Computed properties of Cd2Al2Te4Se (P-3m1)

This crystal was built from Mg2Al2S4Se (P-3m1; itself a constructed crystal) by replacing Mg by Cd, then replacing S by Te.

The geometry is from r2SCAN+D3(BJ) (VASP, 520 eV cutoff) under symmetry constraints. Single-point runs followed with the hybrid HSE06+D3(BJ) (VASP). Values from rev-vdW-DF2 (VASP) follow a separate relaxation.

Computing times, on virtual CPUs of a shared Intel Xeon server
Method | k-points | One run
r2SCAN+D3(BJ) (VASP) | 7×7×2 | not given
r2SCAN+D3(BJ) (GPAW) | 7×7×2 | 2.8 min on 8 CPUs
rev-vdW-DF2 (VASP) | 7×7×2 | not given
MS2 (GPAW) | 7×7×2 | 4.2 min on 2 CPUs
MS-PBEl (VASP) | 7×7×2 | not given
Hartree-Fock (VASP) | 4×4×1 | not given
HSE06+D3(BJ) (VASP) | 8×8×2 | not given
One run is the wall time to compute the 9-atom cell from scratch, at fixed geometry with those k-points, plus any analysis of its bands, orbitals and charges, which differs between methods. HSE06+D3(BJ) (VASP) takes its exact exchange from every second k-point along each axis.

Spin-orbit coupling is left out of the properties listed below, though the crystal holds Te.

{"space_group": "P-3m1 (No. 164)", "abc_angstrom": [4.203, 4.203, 17.353], "angles": [90, 90, 120], "sites": [["Cd", "2d", 0.3333, 0.6667, 0.0917], ["Al", "2d", 0.6667, 0.3333, 0.3293], ["Te", "2d", 0.3333, 0.6667, 0.3971], ["Te", "2d", 0.6667, 0.3333, 0.1844], ["Se", "1a", 0, 0, 0]]}

Band gap (eV): r2SCAN+D3(BJ) gives 0.60, HSE06+D3(BJ) gives 0.97, rev-vdW-DF2 gives 0.19
Formation energy (eV/atom): r2SCAN+D3(BJ) gives −0.489, rev-vdW-DF2 gives −0.373
Volume per atom (Å³): r2SCAN+D3(BJ) gives 29.50, rev-vdW-DF2 gives 29.91
Harmonic-mean electron mass (m_e): r2SCAN+D3(BJ) gives 0.319

In r2SCAN+D3(BJ) the gap is indirect; the valence edge is mainly Te p; the conduction edge is mainly Cd s. Hartree-Fock typically makes a semiconductor's gap 5.9 eV too wide. Hartree-Fock in the program VASP disagrees on the band gap, giving 6.40 eV.

At 0 K, the machine-learned potential PET-OMat-S+D3(BJ) finds no imaginary vibration in a supercell of 36 atoms.